Relaxed structures: Im-3m Li(111) on Pm-3m YPd3(111)

4 cells of Li(111) on 3 of YPd3(111), with [1-10] along [1-21]; the film is strained by +1.8% and +1.8% in the plane and −0.6% along its normal. The learned potential PET-MAD placed the film on the substrate, for up to three pairs of terminations. DFT then relaxed up to 6 Å on each side of the interface, with the rest of the substrate held and the rest of the film rigid, and the same atoms of each slab alone.

The interface (Li48Pd45Y15), relaxed in r2SCAN+rVV10:
108
Lattice="0 10.0012 0 -8.6613 -5.0006 0 0 0 35.84" pbc="T T F"
Y -2.886 -1.659 7.099
Y -5.773 3.341 7.099
Y 0.001 3.341 7.099
Pd -7.221 -4.163 7.209
Pd -5.776 -1.663 7.208
Pd -7.223 0.841 7.208
Pd -4.334 0.837 7.209
Pd -1.449 0.841 7.208
Pd -2.888 3.338 7.208
Pd -4.336 5.841 7.208
Pd -1.446 5.838 7.209
Pd -0.001 8.339 7.208
Pd -7.231 -2.491 9.489
Pd -4.321 -2.489 9.489
Y -5.779 0.002 9.508
Pd -2.891 -0.01 9.49
Y -0.005 0.002 9.508
Pd -7.208 2.512 9.489
Pd -4.343 2.51 9.489
Pd -1.433 2.512 9.489
Pd -5.778 4.99 9.49
Y -2.892 5.003 9.508
Pd -0.003 4.99 9.49
Pd -1.456 7.51 9.489
Y -5.774 -3.334 11.846
Pd -7.218 -0.833 11.846
Pd -4.331 -0.833 11.846
Pd -1.444 -0.833 11.846
Pd -5.774 1.667 11.846
Y -2.887 1.667 11.846
Pd 0 1.667 11.846
Pd -7.218 4.167 11.846
Pd -4.331 4.167 11.846
Pd -1.444 4.167 11.846
Pd -2.887 6.667 11.846
Y 0 6.668 11.846
Y -8.651 -1.667 14.213
Pd -5.77 -1.679 14.186
Pd -7.234 0.844 14.202
Pd -4.321 0.834 14.172
Pd -1.443 0.833 14.171
Pd -8.66 3.308 14.202
Y -5.779 3.34 14.217
Pd -2.889 3.327 14.17
Pd -7.206 5.839 14.19
Pd -4.337 5.835 14.193
Pd -1.42 5.843 14.202
Y -2.889 8.323 14.215
Y -5.78 0.021 16.386
Y -2.845 4.99 16.392
Y -0.006 9.973 16.391
Pd -1.481 2.481 16.538
Pd -7.16 -2.518 16.612
Pd -2.867 0.024 16.559
Pd -4.307 2.469 16.555
Pd -5.776 5.039 16.63
Pd -4.355 7.46 16.625
Pd -1.463 7.511 16.644
Pd -8.651 -0.041 16.655
Pd -7.187 2.509 16.659
Li -0.003 6.659 18.428
Li -2.873 1.661 18.512
Li -0.092 2.132 18.537
Li -3.95 -0.957 18.575
Li -4.617 3.888 18.576
Li -5.772 -3.332 18.757
Li -7.291 -0.825 18.92
Li -7.161 4.109 18.914
Li -2.861 6.759 18.899
Li -1.385 -0.78 19.384
Li -5.804 1.619 19.37
Li -1.511 4.242 19.451
Li -8.554 -3.448 21.116
Li -4.612 -0.8 21.125
Li -4.314 4.524 21.125
Li -0.015 6.747 21.09
Li -2.932 1.775 21.486
Li -7.424 -0.74 21.839
Li -7.182 4.124 21.849
Li -2.84 6.891 21.828
Li -5.818 -3.228 22.725
Li -1.505 -0.668 22.686
Li -5.758 1.731 22.683
Li -1.542 4.224 22.713
Li -4.377 -0.729 23.932
Li -0.047 1.771 23.932
Li -4.377 4.271 23.932
Li -0.047 6.772 23.932
Li -7.259 -0.731 24.799
Li -2.928 1.77 24.799
Li -7.259 4.27 24.799
Li -2.928 6.77 24.799
Li -5.813 -3.23 25.919
Li -1.482 -0.73 25.919
Li -5.813 1.771 25.919
Li -1.482 4.271 25.919
Li -4.37 -0.732 26.96
Li -0.04 1.768 26.96
Li -4.37 4.269 26.96
Li -0.04 6.769 26.96
Li -7.255 -0.726 27.607
Li -2.924 1.774 27.607
Li -7.255 4.274 27.607
Li -2.924 6.775 27.607
Li -5.809 -3.228 28.896
Li -1.478 -0.728 28.896
Li -5.809 1.773 28.896
Li -1.478 4.273 28.896

The strained slab of Im-3m Li(111) alone (Li48), relaxed in r2SCAN+rVV10:
48
Lattice="0 10.0012 0 -8.6613 -5.0006 0 0 0 24" pbc="T T F"
Li -4.381 -0.725 6.496
Li -0.051 1.776 6.496
Li -4.381 4.276 6.496
Li -0.051 6.776 6.496
Li -7.267 -0.725 7.683
Li -2.936 1.775 7.683
Li -7.267 4.276 7.683
Li -2.936 6.776 7.683
Li -5.821 -3.224 8.37
Li -1.49 -0.724 8.37
Li -5.821 1.777 8.37
Li -1.49 4.277 8.37
Li -4.377 -0.727 9.477
Li -0.046 1.774 9.477
Li -4.377 4.274 9.477
Li -0.046 6.774 9.477
Li -7.261 -0.728 10.53
Li -2.93 1.772 10.53
Li -7.261 4.272 10.53
Li -2.93 6.773 10.53
Li -5.816 -3.232 11.442
Li -1.486 -0.732 11.442
Li -5.816 1.769 11.442
Li -1.486 4.269 11.442
Li -4.37 -0.732 12.514
Li -0.039 1.768 12.514
Li -4.37 4.268 12.514
Li -0.039 6.769 12.514
Li -7.252 -0.734 13.381
Li -2.921 1.767 13.381
Li -7.252 4.267 13.381
Li -2.921 6.767 13.381
Li -5.806 -3.233 14.501
Li -1.475 -0.733 14.501
Li -5.806 1.768 14.501
Li -1.475 4.268 14.501
Li -4.363 -0.735 15.542
Li -0.032 1.765 15.542
Li -4.363 4.266 15.542
Li -0.032 6.766 15.542
Li -7.247 -0.729 16.189
Li -2.917 1.771 16.189
Li -7.247 4.271 16.189
Li -2.917 6.772 16.189
Li -5.802 -3.231 17.479
Li -1.471 -0.731 17.479
Li -5.802 1.77 17.479
Li -1.471 4.27 17.479
